Relaxed structures from a DFT study of atomic Ni adsorbed on Si-terminated NiSi2(111)

They can include metastable forms and reference structures, such as a clean host or a free molecule. Learned potentials proposed many of the starting structures, and made any amorphous part.

A slab (Ni37Si72), relaxed in rev-vdW-DF2 with the first 54 atoms held:
109
Lattice="11.5344 0 0 -5.7672 9.9891 0 0 0 25" pbc="T T F"
Si 0 2.22 6
Si 3.845 2.22 6
Si 7.69 2.22 6
Si -1.922 5.55 6
Si 1.922 5.55 6
Si 5.767 5.55 6
Si -3.845 8.879 6
Si 0 8.879 6
Si 3.845 8.879 6
Ni 1.922 1.11 6.785
Ni 5.767 1.11 6.785
Ni 9.612 1.11 6.785
Ni 0 4.44 6.785
Ni 3.845 4.44 6.785
Ni 7.69 4.44 6.785
Ni -1.922 7.769 6.785
Ni 1.922 7.769 6.785
Ni 5.767 7.769 6.785
Si 0 0 7.57
Si 3.845 0 7.57
Si 7.69 0 7.57
Si -1.922 3.33 7.57
Si 1.922 3.33 7.57
Si 5.767 3.33 7.57
Si -3.845 6.659 7.57
Si 0 6.659 7.57
Si 3.845 6.659 7.57
Si 1.922 1.11 9.139
Si 5.767 1.11 9.139
Si 9.612 1.11 9.139
Si 0 4.44 9.139
Si 3.845 4.44 9.139
Si 7.69 4.44 9.139
Si -1.922 7.769 9.139
Si 1.922 7.769 9.139
Si 5.767 7.769 9.139
Ni 0 0 9.924
Ni 3.845 0 9.924
Ni 7.69 0 9.924
Ni -1.922 3.33 9.924
Ni 1.922 3.33 9.924
Ni 5.767 3.33 9.924
Ni -3.845 6.659 9.924
Ni 0 6.659 9.924
Ni 3.845 6.659 9.924
Si 0 2.22 10.709
Si 3.845 2.22 10.709
Si 7.69 2.22 10.709
Si -1.922 5.55 10.709
Si 1.922 5.55 10.709
Si 5.767 5.55 10.709
Si -3.845 8.879 10.709
Si 0 8.879 10.709
Si 3.845 8.879 10.709
Si -1.887 3.311 12.275
Si 1.963 3.306 12.281
Si 5.796 3.307 12.281
Si -3.809 6.638 12.275
Si 0.034 6.638 12.275
Si 3.879 6.626 12.26
Si -5.721 9.976 12.26
Si -1.888 9.975 12.281
Si 1.942 9.978 12.26
Ni 3.878 8.86 12.991
Ni 0.039 2.195 13.071
Ni 3.882 2.198 13.099
Ni 7.724 2.197 13.073
Ni -1.886 5.528 13.065
Ni 1.963 5.528 13.071
Ni 5.8 5.529 13.072
Ni -3.811 8.861 13.072
Ni 0.037 8.86 13.073
Si 9.65 1.087 13.841
Si 1.961 7.748 13.841
Si 5.802 7.749 13.839
Si 1.959 1.086 13.885
Si 5.808 1.087 13.887
Si 0.038 4.418 13.851
Si 3.884 4.42 13.885
Si 7.728 4.419 13.852
Si -1.886 7.746 13.852
Si 3.899 8.848 15.247
Si -1.865 5.516 15.443
Si 0.063 2.18 15.457
Si 3.901 2.187 15.486
Si 7.74 2.181 15.457
Si 1.988 5.515 15.457
Si 5.815 5.514 15.456
Si -3.791 8.856 15.455
Si 0.058 8.855 15.457
Ni 9.668 1.075 16.141
Ni 1.981 7.739 16.141
Ni 5.821 7.738 16.139
Ni 1.977 1.076 16.214
Ni 5.825 1.077 16.215
Ni 0.058 4.406 16.156
Ni 3.902 4.409 16.214
Ni 7.745 4.408 16.158
Ni -1.867 7.737 16.158
Si -1.867 3.298 16.881
Si 1.968 3.303 16.919
Si 5.833 3.304 16.916
Si -3.79 6.628 16.878
Si 0.055 6.628 16.881
Si -1.867 9.945 16.916
Si 3.9 6.604 16.951
Si -5.692 9.969 16.951
Si 1.958 9.969 16.951
Ni 3.9 8.847 17.445

A slab (Ni37Si72), relaxed in rev-vdW-DF2 with the first 54 atoms held:
109
Lattice="11.5344 0 0 -5.7672 9.9891 0 0 0 25" pbc="T T F"
Si 0 2.22 6
Si 3.845 2.22 6
Si 7.69 2.22 6
Si -1.922 5.55 6
Si 1.922 5.55 6
Si 5.767 5.55 6
Si -3.845 8.879 6
Si 0 8.879 6
Si 3.845 8.879 6
Ni 1.922 1.11 6.785
Ni 5.767 1.11 6.785
Ni 9.612 1.11 6.785
Ni 0 4.44 6.785
Ni 3.845 4.44 6.785
Ni 7.69 4.44 6.785
Ni -1.922 7.769 6.785
Ni 1.922 7.769 6.785
Ni 5.767 7.769 6.785
Si 0 0 7.57
Si 3.845 0 7.57
Si 7.69 0 7.57
Si -1.922 3.33 7.57
Si 1.922 3.33 7.57
Si 5.767 3.33 7.57
Si -3.845 6.659 7.57
Si 0 6.659 7.57
Si 3.845 6.659 7.57
Si 1.922 1.11 9.139
Si 5.767 1.11 9.139
Si 9.612 1.11 9.139
Si 0 4.44 9.139
Si 3.845 4.44 9.139
Si 7.69 4.44 9.139
Si -1.922 7.769 9.139
Si 1.922 7.769 9.139
Si 5.767 7.769 9.139
Ni 0 0 9.924
Ni 3.845 0 9.924
Ni 7.69 0 9.924
Ni -1.922 3.33 9.924
Ni 1.922 3.33 9.924
Ni 5.767 3.33 9.924
Ni -3.845 6.659 9.924
Ni 0 6.659 9.924
Ni 3.845 6.659 9.924
Si 0 2.22 10.709
Si 3.845 2.22 10.709
Si 7.69 2.22 10.709
Si -1.922 5.55 10.709
Si 1.922 5.55 10.709
Si 5.767 5.55 10.709
Si -3.845 8.879 10.709
Si 0 8.879 10.709
Si 3.845 8.879 10.709
Si -1.891 3.309 12.283
Si 1.942 3.306 12.272
Si 5.809 3.306 12.273
Si -3.8 6.65 12.269
Si 0.016 6.65 12.268
Si 3.876 6.654 12.272
Si -5.738 9.972 12.283
Si -1.892 9.956 12.269
Si 1.956 9.972 12.283
Ni 3.877 2.169 13.032
Ni 1.924 5.548 13.032
Ni 5.827 5.547 13.032
Ni 0.036 2.203 13.076
Ni 7.72 2.202 13.075
Ni -1.891 5.526 13.075
Ni -3.817 8.863 13.076
Ni 0.037 8.863 13.075
Ni 3.877 8.856 13.076
Si 3.874 4.423 13.658
Si 1.956 1.09 13.878
Si 5.802 1.09 13.876
Si 9.646 1.09 13.876
Si 0.032 4.42 13.878
Si 7.725 4.419 13.876
Si -1.889 7.75 13.863
Si 5.801 7.75 13.879
Si 1.954 7.751 13.878
Si 3.902 2.163 15.416
Si 1.96 5.528 15.414
Si 5.845 5.528 15.416
Si 0.064 2.19 15.48
Si 7.739 2.191 15.48
Si -1.866 5.505 15.464
Si 3.903 8.838 15.48
Si -3.798 8.852 15.465
Si 0.067 8.853 15.464
Ni 3.901 4.407 15.83
Ni 1.983 1.093 16.196
Ni 5.821 1.092 16.193
Ni 9.669 1.077 16.171
Ni 0.073 4.401 16.194
Ni 7.732 4.402 16.193
Ni -1.866 7.736 16.161
Ni 1.992 7.725 16.194
Ni 5.812 7.725 16.195
Si -1.868 3.3 16.907
Si -3.795 6.626 16.902
Si 0.059 6.625 16.901
Si -5.712 9.957 16.909
Si -1.868 9.962 16.903
Si 1.975 9.956 16.907
Si 2.095 3.37 16.986
Si 5.702 3.368 16.986
Si 3.897 6.489 16.986
Ni 3.903 4.407 18.151
